Relaxed structures from a DFT study of the 180° domain wall on (10-10) in wurtzite Ga0.667In0.333N

They can include metastable forms and reference structures, such as a clean host or a free molecule. Learned potentials proposed many of the starting structures, and made any amorphous part.

The alloy with the wall at one place (Ga72In36N108), relaxed in r2SCAN+rVV10:
216
Lattice="10.6926 0 0.0125 0 9.8886 -0.0061 0.0304 1.6321 25.7762" pbc="T T T"
N 3.017 2.274 0.933
N 8.199 5.692 0.916
N 8.38 8.851 0.909
Ga 4.989 2.349 0.989
N 3.098 5.7 0.998
Ga 5.076 5.715 0.954
In 10.371 5.66 0.995
Ga 5.042 8.98 0.991
Ga 10.343 9.001 1.025
Ga 10.392 2.359 1.077
N 8.419 2.504 1.134
N 3.075 9.064 1.098
N 5.734 7.342 1.786
Ga 7.69 7.304 1.848
N 0.336 0.719 1.936
Ga 2.335 0.74 1.893
N 5.568 0.735 1.88
In 7.677 0.689 1.896
N 5.65 4.038 1.873
Ga 7.649 4.103 1.884
N 0.283 3.92 2.02
In 2.399 3.995 1.968
N 0.205 7.44 2.008
In 2.323 7.35 2.017
N 3.039 0.747 3.719
Ga 4.99 0.751 3.742
N 8.355 4.205 3.724
Ga 10.334 0.714 3.832
Ga 5.042 4.064 3.801
Ga 10.299 4.058 3.847
In 5.099 7.277 3.823
N 8.278 7.311 3.765
N 8.425 0.6 3.868
Ga 10.26 7.321 3.862
N 3.107 4.168 3.968
N 2.99 7.214 4.017
N 5.567 2.392 4.602
In 7.715 2.409 4.707
Ga 7.73 8.936 4.745
N 0.149 8.961 4.748
N 5.771 9.112 4.675
N 0.14 2.396 4.754
In 2.285 2.41 4.817
N 0.309 5.67 4.752
Ga 7.716 5.71 4.765
In 2.269 8.995 4.849
N 5.759 5.536 4.892
Ga 2.307 5.668 4.886
Ga 10.375 5.689 6.645
N 8.422 5.798 6.586
N 8.353 8.828 6.6
Ga 10.318 8.931 6.63
N 8.461 2.418 6.686
Ga 10.382 2.412 6.688
In 4.925 2.456 6.651
N 2.965 5.67 6.748
Ga 4.959 5.66 6.709
In 5.005 8.931 6.668
N 2.797 2.384 6.892
N 2.882 8.992 6.889
N 0.259 0.703 7.501
N 0.367 7.319 7.474
N 5.664 0.769 7.617
Ga 7.662 7.298 7.577
Ga 2.221 0.724 7.724
In 7.756 0.691 7.66
N 0.292 4.069 7.652
Ga 2.273 4.075 7.715
In 7.692 4.109 7.665
N 5.555 4.161 7.746
N 5.688 7.18 7.684
Ga 2.315 7.299 7.665
N 8.246 7.403 9.425
N 2.95 7.294 9.539
Ga 4.958 7.26 9.527
In 10.37 7.291 9.52
N 2.784 0.734 9.604
In 10.359 0.741 9.597
In 4.954 0.755 9.58
N 8.462 3.974 9.636
Ga 10.397 4.043 9.593
N 2.95 4.054 9.563
Ga 4.925 4.092 9.577
N 8.224 0.725 9.751
N 5.747 2.549 10.428
N 5.698 8.824 10.416
Ga 2.27 2.439 10.455
Ga 7.693 2.432 10.512
N 0.34 2.492 10.547
Ga 2.345 5.669 10.527
Ga 2.301 8.918 10.478
Ga 7.641 8.917 10.476
N 0.376 5.588 10.574
N 5.471 5.685 10.568
In 7.62 5.697 10.569
N 0.378 8.942 10.643
N 2.908 2.485 12.262
N 8.371 2.525 12.345
N 2.898 8.835 12.306
N 8.367 8.785 12.303
In 5.022 2.449 12.433
Ga 10.335 2.433 12.392
N 2.98 5.686 12.421
Ga 10.376 5.67 12.442
In 5.014 8.873 12.435
Ga 4.954 5.683 12.477
Ga 10.332 8.915 12.45
N 8.433 5.687 12.564
N 0.35 4.027 13.194
Ga 2.324 4.031 13.217
Ga 7.704 4.066 13.312
N 0.293 7.307 13.325
Ga 2.27 7.302 13.263
In 2.31 10.622 13.269
In 7.822 10.594 13.306
N 5.719 4.168 13.378
N 5.74 7.174 13.404
Ga 7.722 7.292 13.36
N 0.074 10.628 13.38
N 5.6 10.606 13.465
N 2.563 3.839 15.153
N 7.734 3.948 15.236
N 2.386 7.468 15.218
In 0.383 3.935 15.307
Ga 5.755 3.989 15.316
Ga 0.403 7.398 15.299
Ga 5.775 7.354 15.343
N 7.742 7.472 15.312
N 7.675 10.486 15.405
Ga 0.38 10.568 15.373
N 2.376 10.611 15.4
Ga 5.719 10.568 15.393
In 3.11 5.66 16.084
N 5.248 5.673 16.134
Ga 3.107 2.319 16.229
In 8.41 5.687 16.202
N 10.535 5.784 16.168
Ga 3.069 8.998 16.197
N 5.104 2.339 16.267
N 5.041 8.94 16.274
Ga 8.436 8.983 16.26
N 10.408 8.965 16.263
N 10.512 2.217 16.4
In 8.389 2.303 16.351
N 2.377 9.063 18.029
N 2.426 2.323 18.124
N 2.547 5.533 18.139
Ga 0.416 9.025 18.115
Ga 5.765 9.025 18.135
N 7.724 9.108 18.08
Ga 0.458 2.264 18.222
Ga 5.714 2.28 18.173
In 0.413 5.608 18.198
In 5.763 5.605 18.196
N 7.909 5.48 18.284
N 7.672 2.321 18.351
N 4.987 3.824 19.04
Ga 3.073 10.586 19.033
Ga 3.061 3.925 19.05
In 3.116 7.352 19.082
In 8.395 7.383 19.121
N 10.536 7.453 19.081
N 5.061 10.574 19.124
Ga 8.416 10.598 19.145
N 10.41 10.575 19.139
N 10.442 3.815 19.195
Ga 8.483 3.869 19.182
N 5.265 7.454 19.156
N 2.397 4.069 20.883
N 2.352 10.44 20.857
N 7.899 3.835 21.022
Ga 0.434 3.91 21.024
In 5.775 3.915 21.005
Ga 5.784 10.54 21.003
Ga 0.378 10.572 20.992
N 7.766 10.564 21.001
N 2.562 7.301 21.133
In 0.45 7.351 21.105
Ga 5.731 7.389 21.052
N 7.686 7.436 21.123
N 5.033 5.739 21.835
Ga 8.491 2.247 21.95
In 3.052 2.3 21.89
Ga 3.078 5.609 21.892
In 8.478 5.647 21.947
Ga 3.13 8.966 21.906
N 10.488 2.302 21.998
N 10.593 5.489 22.017
N 5.106 8.986 22.003
Ga 8.391 9.007 21.993
N 10.333 9.095 22.029
N 5.178 2.169 22.05
N 2.283 8.994 23.652
N 7.788 2.197 23.794
N 2.447 5.482 23.765
Ga 0.351 8.998 23.82
Ga 5.818 2.245 23.888
Ga 0.401 2.354 23.894
N 2.32 2.446 23.871
Ga 0.474 5.561 23.866
In 5.706 5.654 23.87
N 7.806 5.756 23.933
Ga 5.83 8.994 23.878
N 7.798 8.959 23.854
N 10.474 7.282 24.613
In 3.016 7.307 24.672
Ga 8.427 7.348 24.741
Ga 8.477 10.532 24.746
N 5.109 3.832 24.794
Ga 3.086 3.939 24.759
In 8.418 3.966 24.796
N 5.183 7.453 24.804
In 3.046 10.598 24.77
N 5.238 10.567 24.82
N 10.491 10.603 24.813
N 10.598 3.981 24.873

The alloy with the wall at one place (Ga72In36N108), relaxed in r2SCAN+rVV10:
216
Lattice="10.6926 0 0 0 9.8886 0 -0.0837 1.6169 25.7692" pbc="T T T"
N 8.262 8.912 0.825
N 8.33 2.528 0.949
N 2.947 2.565 0.934
N 2.849 8.8 0.926
Ga 4.915 2.433 1.012
Ga 10.313 2.465 0.991
N 8.435 5.574 1.019
Ga 10.406 5.637 1.043
Ga 4.845 8.941 1.013
In 10.432 8.891 0.967
Ga 4.897 5.65 1.092
N 2.93 5.674 1.145
N 5.427 0.738 1.802
In 7.579 0.739 1.801
In 2.303 0.763 1.834
N 0.183 0.86 1.842
N 0.307 4.027 1.936
N 5.649 4.027 1.946
Ga 2.261 4.066 1.928
Ga 7.643 4.064 1.881
N 5.447 7.313 1.948
In 7.593 7.272 1.931
Ga 2.299 7.264 2.003
N 0.337 7.173 2.066
N 2.98 4.147 3.738
N 8.318 4.172 3.724
Ga 4.933 4.097 3.816
Ga 10.285 4.099 3.798
Ga 4.913 7.248 3.845
N 2.82 0.582 3.881
N 8.127 0.587 3.893
In 4.957 0.677 3.881
In 10.271 0.683 3.871
Ga 10.317 7.227 3.907
N 2.936 7.3 3.878
N 8.364 7.265 3.937
N 0.186 2.522 4.719
In 7.558 2.464 4.749
Ga 2.273 5.658 4.739
N 5.712 8.765 4.707
In 2.319 2.423 4.802
N 0.287 5.641 4.826
N 5.637 5.661 4.776
Ga 7.624 5.675 4.774
Ga 7.645 8.833 4.793
Ga 2.215 8.891 4.77
N 5.402 2.531 4.864
N 0.268 8.795 4.869
N 3.024 5.522 6.556
N 8.266 5.628 6.646
N 8.307 8.785 6.643
N 2.845 9.039 6.586
N 8.252 2.541 6.729
Ga 4.986 5.592 6.672
Ga 10.238 5.678 6.688
Ga 10.277 8.846 6.724
In 4.957 8.895 6.691
In 10.346 2.42 6.775
Ga 4.885 2.453 6.769
N 2.911 2.368 6.876
N 5.543 0.833 7.529
In 2.266 7.253 7.54
N 0.249 0.557 7.635
Ga 2.26 0.668 7.591
In 7.714 0.713 7.554
N 5.607 4.034 7.648
Ga 2.264 4.056 7.579
Ga 7.607 4.074 7.613
N 0.293 4.21 7.65
Ga 7.646 7.208 7.587
N 5.635 7.143 7.671
N 0.084 7.256 7.682
N 2.26 4.07 9.493
N 2.358 10.454 9.54
Ga 0.353 0.656 9.598
In 5.59 0.699 9.65
N 7.753 4.032 9.569
Ga 0.304 4.086 9.592
Ga 5.768 4.055 9.622
Ga 5.724 7.234 9.633
N 7.705 7.185 9.553
N 2.253 7.39 9.64
N 7.746 0.825 9.655
Ga 0.298 7.297 9.656
N 10.35 2.369 10.313
In 3.016 2.371 10.419
Ga 8.388 2.42 10.454
N 5.166 5.643 10.534
Ga 8.379 5.611 10.486
In 3.045 5.689 10.546
Ga 2.97 8.901 10.529
In 8.381 8.942 10.54
N 5.137 2.524 10.587
N 10.357 5.669 10.584
N 4.961 8.783 10.593
N 10.503 8.952 10.586
N 7.685 5.536 12.32
In 0.205 2.355 12.409
N 2.298 2.364 12.381
Ga 5.821 2.401 12.391
N 7.819 2.398 12.384
Ga 5.736 5.646 12.394
N 2.345 8.864 12.386
Ga 0.334 5.7 12.472
N 2.269 5.753 12.517
Ga 0.387 8.925 12.469
Ga 5.651 8.937 12.454
N 7.581 9.062 12.518
N 5.152 4.005 13.247
Ga 8.381 4.026 13.348
N 5.026 7.274 13.332
N 5.181 10.66 13.316
In 3.015 4.012 13.444
N 10.336 4.147 13.449
Ga 3.01 7.311 13.361
In 8.348 7.269 13.354
N 10.47 7.325 13.387
In 3.04 10.597 13.406
Ga 8.315 10.646 13.369
N 10.296 10.458 13.456
N 7.879 4.019 15.238
N 2.274 7.329 15.156
Ga 5.678 7.3 15.201
Ga 5.708 10.646 15.215
N 7.661 10.78 15.207
Ga 0.266 3.997 15.313
In 5.746 3.966 15.282
N 7.625 7.158 15.339
Ga 0.348 7.318 15.256
Ga 0.296 10.62 15.301
N 2.214 3.876 15.417
N 2.225 10.736 15.368
N 5.109 8.982 16.001
N 5.007 5.759 16.121
N 10.328 2.342 16.243
Ga 8.366 2.409 16.208
Ga 8.426 5.622 16.203
N 10.415 5.685 16.211
In 8.368 8.981 16.159
N 4.923 2.235 16.294
Ga 2.942 2.344 16.334
In 2.905 5.665 16.302
In 2.967 8.982 16.272
N 10.531 8.959 16.25
N 7.58 2.478 18.02
N 7.786 5.549 18.026
Ga 0.343 2.362 18.095
Ga 5.604 2.354 18.145
Ga 0.317 5.64 18.097
In 5.663 5.616 18.124
Ga 0.398 8.982 18.146
In 5.568 9.036 18.099
N 7.668 8.978 18.131
N 2.307 2.371 18.195
N 2.352 8.974 18.339
N 2.273 5.632 18.355
N 10.292 3.99 18.924
Ga 8.32 3.997 19
N 10.504 7.31 18.956
N 4.935 3.885 19.134
Ga 2.986 3.965 19.144
N 4.851 7.309 19.064
In 8.385 7.273 19.096
N 10.511 10.627 19.102
In 8.363 10.688 19.102
Ga 2.928 7.293 19.196
Ga 2.944 10.666 19.18
N 4.912 10.752 19.189
N 7.604 4.112 20.85
In 0.325 3.986 20.949
N 2.455 3.96 21.013
Ga 5.604 3.957 20.978
In 0.329 7.319 21.031
In 5.613 7.331 21.034
N 7.519 10.515 21.049
Ga 0.359 10.627 21.018
N 2.323 10.656 21.036
Ga 5.572 10.659 21.032
N 2.469 7.3 21.096
N 7.768 7.309 21.151
N 4.922 5.517 21.893
Ga 2.994 5.593 21.933
Ga 8.315 5.613 21.919
Ga 2.953 9.022 21.927
Ga 8.337 9.001 21.935
N 4.871 9.105 21.923
N 10.39 2.268 22.001
Ga 3.015 2.36 21.997
N 5.012 2.375 22.027
In 8.253 2.391 21.988
N 10.296 9.086 21.953
N 10.251 5.63 22.068
N 2.25 5.505 23.744
N 2.24 9.097 23.736
N 7.738 5.491 23.755
Ga 0.289 9.021 23.792
N 7.739 9.07 23.764
Ga 0.321 2.366 23.85
N 2.282 2.368 23.86
Ga 5.594 2.361 23.948
Ga 0.292 5.591 23.873
In 5.62 5.585 23.903
In 5.614 9.019 23.92
N 7.558 2.384 24.017
N 10.316 10.623 24.615
Ga 2.92 3.985 24.742
In 8.374 7.283 24.683
Ga 2.892 10.62 24.729
Ga 8.332 10.635 24.694
Ga 8.34 3.985 24.773
N 10.337 3.98 24.772
In 2.743 7.31 24.784
N 10.599 7.323 24.803
N 4.881 3.883 24.851
N 4.968 7.294 24.939
N 4.853 10.727 24.854

The alloy with the wall at one place (Ga72In36N108), relaxed in r2SCAN+rVV10:
216
Lattice="10.6926 0 0 0 9.8886 0 -0.0837 1.6169 25.7692" pbc="T T T"
N 8.271 8.912 0.832
N 2.957 2.567 0.941
N 2.858 8.801 0.931
Ga 4.926 2.435 1.015
N 8.34 2.53 0.954
Ga 10.322 2.467 0.995
N 8.444 5.576 1.028
Ga 10.415 5.638 1.049
Ga 4.856 8.942 1.014
In 10.441 8.891 0.974
Ga 4.909 5.652 1.093
N 2.942 5.676 1.151
N 5.44 0.738 1.802
In 7.591 0.74 1.808
In 2.314 0.763 1.839
N 0.193 0.862 1.847
N 0.32 4.028 1.942
N 5.662 4.029 1.948
Ga 2.275 4.069 1.935
Ga 7.655 4.065 1.891
N 5.462 7.315 1.949
In 7.609 7.274 1.947
Ga 2.311 7.266 2.01
N 0.348 7.173 2.077
N 3 4.15 3.743
N 8.335 4.171 3.732
Ga 4.953 4.1 3.815
Ga 10.301 4.1 3.8
Ga 4.929 7.249 3.843
N 2.834 0.581 3.884
N 8.14 0.585 3.899
In 4.971 0.675 3.879
In 10.283 0.685 3.875
Ga 10.333 7.226 3.921
N 2.952 7.302 3.88
N 8.383 7.267 3.953
N 0.2 2.526 4.727
N 5.728 8.765 4.71
In 2.336 2.424 4.804
In 7.588 2.462 4.77
N 0.311 5.633 4.84
Ga 2.302 5.662 4.753
N 5.662 5.666 4.776
Ga 7.654 5.673 4.795
Ga 7.663 8.836 4.815
Ga 2.233 8.89 4.782
N 5.427 2.53 4.854
N 0.282 8.8 4.875
N 3.044 5.542 6.562
N 2.845 9.037 6.596
Ga 4.903 2.452 6.741
Ga 5.014 5.609 6.66
N 8.301 5.618 6.664
Ga 10.285 5.657 6.698
N 8.313 8.798 6.666
In 4.963 8.88 6.684
Ga 10.284 8.859 6.717
In 10.377 2.438 6.779
N 8.273 2.534 6.752
N 2.918 2.358 6.868
N 5.567 0.832 7.529
Ga 2.234 0.662 7.62
In 7.679 0.719 7.614
N 5.645 4.037 7.638
Ga 2.345 4.06 7.628
Ga 7.67 7.205 7.629
In 2.262 7.26 7.597
N 0.257 0.562 7.676
Ga 7.609 4.067 7.654
N 5.685 7.145 7.717
N 0.127 7.262 7.681
N 0.378 4.205 7.753
N 3.115 4.073 9.393
In 4.929 0.71 9.548
Ga 10.337 0.682 9.547
N 8.282 4.032 9.498
Ga 5.049 4.069 9.512
Ga 10.253 4.074 9.531
N 8.323 7.173 9.481
N 2.807 10.445 9.463
N 8.391 0.836 9.612
Ga 5.002 7.251 9.566
Ga 10.272 7.269 9.562
N 3.053 7.405 9.554
N 0.166 2.398 10.344
In 2.288 2.389 10.376
Ga 7.658 2.429 10.449
Ga 7.638 5.611 10.44
N 5.697 2.484 10.462
N 0.159 5.654 10.527
In 2.299 5.677 10.504
N 5.657 5.661 10.495
N 5.568 8.829 10.545
N 0.245 8.918 10.51
Ga 2.253 8.906 10.473
In 7.685 8.94 10.503
N 3.142 2.389 12.32
Ga 5.074 2.4 12.308
N 8.131 2.383 12.345
N 8.347 5.52 12.259
N 2.97 8.834 12.306
In 10.258 2.363 12.419
Ga 5.011 5.702 12.369
Ga 10.288 5.653 12.406
Ga 4.933 8.898 12.388
Ga 10.346 8.962 12.428
N 3.074 5.776 12.48
N 8.412 9.109 12.501
N 5.656 4.042 13.157
Ga 7.642 4.013 13.242
N 5.564 10.599 13.228
N 0.211 7.295 13.276
Ga 2.26 7.316 13.273
N 5.566 7.316 13.289
In 7.742 7.267 13.269
In 2.432 10.59 13.345
Ga 7.58 10.67 13.265
In 2.4 4.025 13.409
N 0.211 4.126 13.416
N 0.251 10.508 13.403
N 7.828 4.026 15.205
N 2.214 7.328 15.197
Ga 5.673 7.315 15.24
Ga 5.632 10.641 15.233
N 7.607 10.788 15.212
In 5.628 3.97 15.285
Ga 0.28 7.311 15.276
Ga 0.249 3.993 15.372
N 7.651 7.171 15.376
Ga 0.314 10.633 15.356
N 2.221 3.871 15.512
N 2.256 10.746 15.454
N 5.086 8.978 16.017
N 4.985 5.779 16.126
In 8.353 9.01 16.131
Ga 8.325 2.422 16.17
Ga 8.398 5.606 16.18
N 10.378 5.678 16.219
N 10.502 8.969 16.248
N 4.911 2.234 16.312
N 10.293 2.342 16.255
In 2.893 5.684 16.313
In 2.961 8.965 16.277
Ga 2.954 2.346 16.386
N 7.575 2.481 18.013
N 7.774 5.543 18.02
Ga 0.329 2.364 18.112
Ga 0.304 5.642 18.107
In 5.657 5.617 18.131
In 5.564 9.04 18.114
N 7.662 8.986 18.118
N 2.292 2.372 18.232
Ga 5.609 2.357 18.161
Ga 0.386 8.982 18.151
N 2.339 8.972 18.348
N 2.26 5.637 18.368
N 10.283 3.994 18.933
Ga 8.31 3.998 18.999
N 10.491 7.313 18.956
N 4.925 3.887 19.138
N 4.842 7.31 19.068
In 8.372 7.276 19.079
N 10.502 10.625 19.109
In 8.354 10.691 19.096
Ga 2.974 3.971 19.158
Ga 2.918 7.296 19.207
Ga 2.934 10.663 19.192
N 4.904 10.756 19.196
N 7.6 4.113 20.853
In 0.321 3.988 20.957
N 2.451 3.964 21.028
Ga 5.601 3.96 20.983
In 0.322 7.321 21.032
In 5.612 7.332 21.038
N 7.516 10.517 21.049
Ga 0.355 10.627 21.025
N 2.319 10.655 21.049
Ga 5.57 10.662 21.038
N 2.462 7.302 21.107
N 7.767 7.311 21.144
N 4.92 5.52 21.898
Ga 2.992 5.597 21.943
Ga 8.313 5.616 21.92
Ga 2.951 9.022 21.936
Ga 8.335 9.002 21.935
N 4.869 9.105 21.927
N 10.388 2.269 22.007
Ga 3.013 2.361 22.005
N 5.01 2.377 22.032
In 8.251 2.391 21.991
N 10.293 9.087 21.959
N 10.249 5.634 22.073
N 2.241 9.098 23.745
N 2.252 5.507 23.755
N 7.741 5.495 23.759
Ga 0.291 9.021 23.797
N 7.742 9.071 23.767
Ga 0.323 2.368 23.856
N 2.284 2.369 23.868
Ga 0.294 5.594 23.878
In 5.623 5.586 23.906
In 5.618 9.021 23.922
Ga 5.598 2.363 23.953
N 7.562 2.385 24.023
N 10.32 10.624 24.622
Ga 2.924 3.987 24.749
In 8.377 7.285 24.692
Ga 2.896 10.621 24.735
Ga 8.336 10.636 24.699
Ga 8.344 3.987 24.777
N 10.341 3.982 24.776
In 2.748 7.312 24.792
N 10.602 7.325 24.81
N 4.885 3.885 24.854
N 4.974 7.296 24.941
N 4.857 10.728 24.856

The alloy with the wall at one place (Ga72In36N108), relaxed in r2SCAN+rVV10:
216
Lattice="10.6926 0 0 0 9.8886 0 -0.0837 1.6169 25.7692" pbc="T T T"
N 8.261 8.912 0.837
N 2.949 2.567 0.939
N 2.851 8.8 0.929
Ga 4.918 2.435 1.009
N 8.331 2.53 0.96
Ga 10.312 2.466 0.999
N 8.437 5.576 1.037
Ga 4.848 8.941 1.008
In 10.43 8.891 0.979
Ga 10.407 5.638 1.054
N 2.933 5.676 1.149
Ga 4.901 5.652 1.087
N 5.432 0.738 1.797
In 7.584 0.741 1.814
In 2.307 0.763 1.837
N 0.186 0.862 1.85
N 0.313 4.028 1.945
N 5.655 4.03 1.943
Ga 2.268 4.069 1.934
Ga 7.647 4.065 1.895
N 5.454 7.314 1.944
Ga 2.304 7.266 2.008
In 7.6 7.274 1.952
N 0.342 7.173 2.08
N 2.996 4.151 3.741
N 8.331 4.17 3.737
Ga 4.949 4.101 3.811
Ga 10.296 4.099 3.804
Ga 4.925 7.249 3.839
N 2.83 0.581 3.881
N 8.136 0.586 3.904
In 4.967 0.675 3.875
In 10.279 0.686 3.879
Ga 10.329 7.226 3.924
N 2.948 7.302 3.878
N 8.379 7.267 3.957
N 0.197 2.526 4.733
N 5.726 8.765 4.705
In 2.333 2.424 4.801
N 5.425 2.531 4.848
In 7.586 2.462 4.777
N 0.308 5.634 4.844
Ga 2.299 5.662 4.751
N 5.66 5.666 4.773
Ga 7.652 5.673 4.799
Ga 7.661 8.837 4.819
Ga 2.23 8.89 4.78
N 0.279 8.8 4.878
N 3.044 5.543 6.559
N 2.846 9.038 6.592
Ga 4.903 2.453 6.733
Ga 5.014 5.609 6.657
N 8.301 5.618 6.668
Ga 10.284 5.658 6.702
N 8.312 8.798 6.671
In 4.964 8.881 6.679
Ga 10.284 8.859 6.72
In 10.378 2.438 6.786
N 8.275 2.534 6.759
N 2.918 2.359 6.864
N 5.572 0.834 7.519
Ga 2.234 0.662 7.616
In 7.684 0.719 7.624
N 5.648 4.037 7.632
Ga 2.345 4.06 7.624
Ga 7.671 7.205 7.635
In 2.265 7.262 7.594
N 0.257 0.56 7.681
Ga 7.612 4.068 7.661
N 5.687 7.146 7.712
N 0.129 7.262 7.686
N 0.378 4.209 7.76
N 3.117 4.077 9.385
In 4.932 0.715 9.534
N 8.284 4.032 9.51
Ga 5.051 4.069 9.502
Ga 10.254 4.077 9.538
N 8.326 7.172 9.487
N 2.81 10.443 9.456
Ga 10.342 0.679 9.553
N 8.396 0.838 9.623
Ga 5.009 7.253 9.56
Ga 10.272 7.27 9.566
N 3.061 7.407 9.55
N 0.18 2.399 10.341
In 2.307 2.39 10.373
Ga 7.654 2.43 10.463
N 5.693 2.485 10.461
Ga 7.65 5.612 10.46
N 0.157 5.66 10.544
In 2.299 5.681 10.495
N 5.665 5.657 10.481
N 5.582 8.839 10.527
N 0.25 8.911 10.527
Ga 2.262 8.906 10.474
In 7.703 8.939 10.522
N 3.139 2.393 12.323
Ga 5.085 2.401 12.312
N 8.343 5.537 12.289
Ga 5.006 5.674 12.334
N 2.977 8.851 12.3
N 8.121 2.382 12.358
In 10.243 2.355 12.392
Ga 10.289 5.681 12.424
Ga 4.942 8.927 12.353
N 3.066 5.75 12.466
Ga 10.361 8.932 12.45
N 8.42 9.082 12.519
N 5.695 4.042 13.17
N 5.542 7.313 13.246
Ga 7.647 4.01 13.29
Ga 2.304 7.312 13.297
In 7.661 7.266 13.321
In 2.369 10.597 13.342
N 5.617 10.608 13.261
Ga 7.616 10.664 13.322
In 2.298 4.021 13.395
N 0.168 4.12 13.436
N 0.305 7.293 13.364
N 0.25 10.508 13.424
N 3.021 7.322 15.104
Ga 4.963 7.333 15.093
N 8.359 10.783 15.148
In 5.054 3.962 15.196
N 8.27 4 15.195
Ga 4.999 10.638 15.164
Ga 10.258 4.021 15.303
N 8.447 7.166 15.283
Ga 10.366 7.286 15.284
Ga 10.308 10.626 15.271
N 3.069 10.765 15.347
N 2.959 3.884 15.399
N 5.511 8.966 15.933
N 5.711 5.808 15.988
Ga 7.659 2.397 16.146
Ga 7.695 5.625 16.117
In 7.713 8.978 16.064
N 5.705 2.214 16.199
N 0.257 2.364 16.167
N 0.182 5.643 16.203
N 0.16 8.977 16.212
In 2.39 8.99 16.226
Ga 2.274 2.356 16.265
In 2.363 5.68 16.252
N 7.713 5.537 18.047
N 7.617 2.478 18.11
In 5.546 5.613 18.108
In 5.418 9.035 18.077
N 7.569 8.972 18.147
Ga 5.634 2.348 18.172
Ga 0.29 2.366 18.158
N 2.266 2.372 18.233
Ga 0.265 5.631 18.154
Ga 0.326 8.984 18.192
N 2.261 5.63 18.398
N 2.312 8.977 18.378
Ga 8.298 4.017 19.017
N 10.258 3.995 18.956
N 10.444 7.309 18.968
N 4.907 3.868 19.12
Ga 2.964 3.955 19.143
N 4.793 7.303 19.064
In 8.321 7.269 19.062
In 8.325 10.649 19.105
N 10.466 10.623 19.125
Ga 2.883 7.293 19.214
Ga 2.911 10.678 19.182
N 4.874 10.765 19.179
N 7.581 4.12 20.869
In 0.313 3.987 20.978
N 2.44 3.959 21.021
Ga 5.588 3.961 20.976
In 0.288 7.321 21.044
In 5.6 7.332 21.021
Ga 0.336 10.628 21.04
N 2.299 10.659 21.046
Ga 5.551 10.658 21.028
N 2.428 7.301 21.112
N 7.751 7.31 21.146
N 7.493 10.512 21.062
N 4.901 5.522 21.884
Ga 2.973 5.596 21.937
Ga 8.292 5.619 21.929
Ga 2.927 9.021 21.93
Ga 8.312 8.999 21.943
N 4.846 9.101 21.912
N 10.368 2.268 22.016
Ga 2.998 2.361 22.003
N 4.995 2.376 22.022
In 8.231 2.39 21.99
N 10.272 9.089 21.968
N 10.228 5.631 22.083
N 2.225 9.098 23.744
N 2.237 5.505 23.752
N 7.724 5.497 23.77
Ga 0.276 9.021 23.804
N 7.725 9.069 23.776
Ga 0.308 2.367 23.863
N 2.268 2.369 23.868
Ga 5.585 2.363 23.947
Ga 0.279 5.594 23.885
In 5.606 5.587 23.895
In 5.599 9.019 23.91
N 7.548 2.385 24.026
N 10.306 10.623 24.628
Ga 2.911 3.986 24.747
In 8.36 7.285 24.701
Ga 2.882 10.621 24.733
Ga 8.32 10.636 24.704
N 4.872 3.885 24.847
Ga 8.329 3.987 24.782
N 10.328 3.982 24.782
In 2.734 7.312 24.788
N 10.588 7.324 24.815
N 4.844 10.727 24.848
N 4.959 7.296 24.934
